Relaxed crystal structures

KGaGe2S6 (P1), relaxed in r2SCAN+rVV10:
{"group": "P1", "cell": {"a": 6.304, "b": 6.232, "c": 6.332, "alpha": 98.87, "beta": 100.89, "gamma": 100.76}, "sites": [["K", "1a", 0, 0, 0], ["Ga", "1a", 0.8072, 0.5285, 0.394], ["Ge", "1a", 0.3937, 0.7989, 0.5338], ["Ge", "1a", 0.5453, 0.3767, 0.815], ["S", "1a", 0.5727, 0.2536, 0.1254], ["S", "1a", 0.1275, 0.5784, 0.2705], ["S", "1a", 0.271, 0.1156, 0.5817], ["S", "1a", 0.4311, 0.6967, 0.8603], ["S", "1a", 0.868, 0.4244, 0.7252], ["S", "1a", 0.7127, 0.8633, 0.4371]]}

KGe3AsS5 (P1), relaxed in r2SCAN+rVV10:
{"group": "P1", "cell": {"a": 6.27, "b": 6.438, "c": 6.368, "alpha": 101.18, "beta": 100.93, "gamma": 99.7}, "sites": [["K", "1a", 0, 0, 0], ["Ge", "1a", 0.7972, 0.5301, 0.3845], ["Ge", "1a", 0.3778, 0.8005, 0.5539], ["Ge", "1a", 0.5232, 0.3951, 0.8006], ["S", "1a", 0.5837, 0.2604, 0.1077], ["S", "1a", 0.1091, 0.5827, 0.2626], ["S", "1a", 0.2641, 0.1168, 0.5646], ["As", "1a", 0.4326, 0.7331, 0.905], ["S", "1a", 0.8488, 0.4082, 0.6906], ["S", "1a", 0.6962, 0.8472, 0.4288]]}

K2CdGe5S12 (P1), relaxed in r2SCAN+rVV10:
{"group": "P1", "cell": {"a": 8.369, "b": 8.026, "c": 8.099, "alpha": 73.02, "beta": 74.88, "gamma": 72.15}, "sites": [["K", "1a", 0, 0, 0], ["K", "1a", 0.4887, 0.4798, 0.4917], ["Cd", "1a", 0.0522, 0.3363, 0.4555], ["Ge", "1a", 0.4862, 0.0521, 0.3248], ["Ge", "1a", 0.3288, 0.488, 0.0504], ["Ge", "1a", 0.5689, 0.8212, 0.9662], ["Ge", "1a", 0.972, 0.5507, 0.8285], ["Ge", "1a", 0.8234, 0.9701, 0.5441], ["S", "1a", 0.876, 0.2042, 0.3466], ["S", "1a", 0.3804, 0.9003, 0.2003], ["S", "1a", 0.2197, 0.3658, 0.9002], ["S", "1a", 0.5668, 0.2857, 0.1236], ["S", "1a", 0.1519, 0.6035, 0.2568], ["S", "1a", 0.3158, 0.1215, 0.556], ["S", "1a", 0.4249, 0.7113, 0.8425], ["S", "1a", 0.8565, 0.3973, 0.7379], ["S", "1a", 0.7177, 0.837, 0.4038], ["S", "1a", 0.0601, 0.7851, 0.6371], ["S", "1a", 0.6456, 0.0627, 0.7804], ["S", "1a", 0.8002, 0.639, 0.0687]]}
